Relaxed structures: P-4m2 AlInAs2(001) [zincblende (100)] on I4/mmm Ba2ZnN2(001)

2 cells of AlInAs2(001) on 2 of Ba2ZnN2(001), with [110] along [1-10]; the film is strained by +0.1% and +0.1% in the plane and −0.2% along its normal. The learned potential PET-MAD placed the film on the substrate, for up to three pairs of terminations. DFT then relaxed up to 6 Å on each side of the interface, with the rest of the substrate held and the rest of the film rigid, and the same atoms of each slab alone.

The interface (8 Al, 16 As, 16 Ba, 8 In, 16 N and 8 Zn atoms), relaxed in r2SCAN+rVV10:
72
Lattice="4.1458 4.1458 0 -4.1458 4.1458 0 0 0 60.48" pbc="T T F"
Ba -4.135 4.144 6.668
Ba 0.011 4.144 6.668
N -2.063 2.071 7.055
N -2.063 6.216 7.055
Zn -2.07 2.073 8.86
Zn -2.07 6.219 8.86
N -2.077 2.079 10.677
N 2.069 2.079 10.677
Ba -0.003 4.145 10.818
Ba 4.143 4.145 10.818
Ba -2.073 2.073 13.252
Ba 2.073 2.073 13.252
N 0 0 13.434
N 0 4.146 13.434
Zn 0 0 15.258
Zn 0 4.146 15.258
N 0 0 17.082
N 0 4.146 17.082
Ba -2.073 2.073 17.264
Ba 2.073 2.073 17.264
Ba 0 0 19.709
Ba 0 4.146 19.709
N -2.073 2.073 19.891
N 2.073 2.073 19.891
Zn -2.073 2.073 21.715
Zn 2.073 2.073 21.715
N -2.073 2.073 23.539
N 2.073 2.073 23.539
Ba 0 0 23.721
Ba 0 4.146 23.721
Ba -2.055 2.07 26.176
N -0.221 4.148 26.195
Ba -2.056 6.208 26.181
N 0.001 8.285 26.51
Zn 0.147 4.122 27.962
Zn -3.996 4.111 28.305
N 0.802 4.076 29.607
N -3.771 4.077 30.138
Ba -1.866 1.946 30.296
Ba -1.865 6.219 30.295
In -3.83 4.081 32.273
As 0.288 2.341 33.132
As 0.288 5.82 33.13
Al -1.785 2.004 34.533
Al -1.785 6.151 34.533
As -1.788 4.077 35.876
As 2.38 4.077 35.877
In -3.85 4.078 37.466
In 0.296 4.078 37.466
As 0.296 2.005 39.065
As 0.296 6.151 39.065
Al -1.777 2.005 40.411
Al -1.777 6.151 40.411
As -1.777 4.078 41.757
As 2.369 4.078 41.757
In -3.85 4.078 43.355
In 0.296 4.078 43.355
As 0.296 2.005 44.953
As 0.296 6.151 44.953
Al -1.777 2.005 46.299
Al -1.777 6.151 46.299
As -1.777 4.078 47.645
As 2.369 4.078 47.645
In -3.85 4.078 49.244
In 0.296 4.078 49.244
As 0.298 2.021 50.84
As 0.298 6.135 50.839
Al -1.774 2.01 52.208
Al -1.773 6.154 52.21
As -2.172 4.082 53.632
As 2.764 4.083 53.635
In 0.297 4.073 53.842

The strained slab of P-4m2 AlInAs2(001) [zincblende (100)] alone (8 Al, 16 As and 8 In atoms), relaxed in r2SCAN+rVV10:
32
Lattice="4.1458 4.1458 0 -4.1458 4.1458 0 0 0 34.56" pbc="T T F"
In -3.845 4.071 6.705
As 0.301 2.381 6.996
As 0.301 5.761 6.997
Al -1.772 1.998 8.427
Al -1.772 6.144 8.427
As -1.783 4.071 9.793
As 2.385 4.071 9.793
In -3.845 4.071 11.386
In 0.301 4.071 11.386
As 0.301 1.998 12.985
As 0.301 6.144 12.985
Al -1.772 1.998 14.331
Al -1.772 6.144 14.331
As -1.772 4.071 15.677
As 2.374 4.071 15.677
In -3.845 4.071 17.275
In 0.301 4.071 17.275
As 0.301 1.998 18.873
As 0.301 6.144 18.873
Al -1.772 1.998 20.219
Al -1.772 6.144 20.219
As -1.772 4.071 21.565
As 2.374 4.071 21.565
In -3.845 4.071 23.164
In 0.301 4.071 23.164
As 0.303 2.014 24.76
As 0.303 6.128 24.759
Al -1.769 2.003 26.128
Al -1.768 6.147 26.13
As -2.167 4.075 27.552
As 2.769 4.076 27.555
In 0.301 4.066 27.762
